Hexagonal BaHTeI from first principles

BaHTeI was modelled from BaHSI (P63mc; itself a constructed crystal) by replacing S by Te.

How was it computed?
The geometry is from r2SCAN (VASP, 520 eV cutoff) under symmetry constraints. Values from the hybrid HSE06 (VASP) and PBEsol (VASP) follow a separate relaxation.

Computing times, on virtual CPUs of a shared Intel Xeon server
Method | k-points | One run
r2SCAN (VASP) | 5×5×2 | not given
r2SCAN (GPAW) | 5×5×2 | 4.2 min on 2 CPUs
PBEsol (VASP) | 5×5×2 | not given
MS-B86bl (VASP) | 5×5×2 | not given
LAK (VASP) | 5×5×2 | not given
DD-PBE0 (VASP) | 3×3×1 | not given
HSE06 (VASP) | 4×4×2 | not given
One run is the wall time to compute the 8-atom cell from scratch, at fixed geometry with those k-points, plus any analysis of its bands, orbitals and charges, which differs between methods. One run of DD-PBE0 (VASP) leaves out the run for its permittivity. Semilocal runs correct the energies, forces and stresses of HSE06 (VASP) for a coarse k-mesh, and a single run's time leaves them out.

The cell's proportions changed by 22% as it relaxed. Spin-orbit coupling is left out of the properties listed below, though the crystal holds I and Te. The formation energy's elemental references include the I2 molecule. The HSE06 k-mesh is coarse, which can put its gap about 0.05 eV off.

Where are the atoms?
The crystal is hexagonal (P63mc). Its primitive cell in POSCAR format:
BaHTeI
1.0
5.8092 0 0
-2.9046 5.031 0
0 0 10.5251
H Te I Ba
2 2 2 2
Direct
0 0 0.2183
0 0 0.7183
0 0 0.0611
0 0 0.5611
0.3333 0.6667 0.3094
0.6667 0.3333 0.8094
0.3333 0.6667 0.9686
0.6667 0.3333 0.4686

Ba has 4 I at 3.59 to 3.75 and 3 Te at 3.49 Å.

What is known of its stability?
At 0 K, PBEsol finds almost no stiffness against one strain.

What does the calculation predict?
Property | r2SCAN | HSE06 | PBEsol
Band gap (eV) | 2.68 | 3.31 | 1.97
Formation energy (eV/atom) | −1.235 | −1.177 | −1.059
Volume per atom (Å³) | 38.45 | 38.75 | 35.61
Mean static permittivity | n/a | n/a | 8.7
Bulk modulus (GPa) | 13 | n/a | n/a
Harmonic-mean electron mass (m_e) | 0.709 | 0.669 | 0.656

In r2SCAN the gap is indirect; the valence edge is mainly Te p and I p. Local-orbital LDA in the program SIESTA disagrees on the volume per atom, giving 32.65 Å³. MS-B86bl in the program VASP disagrees on the volume per atom, giving 41.58 Å³.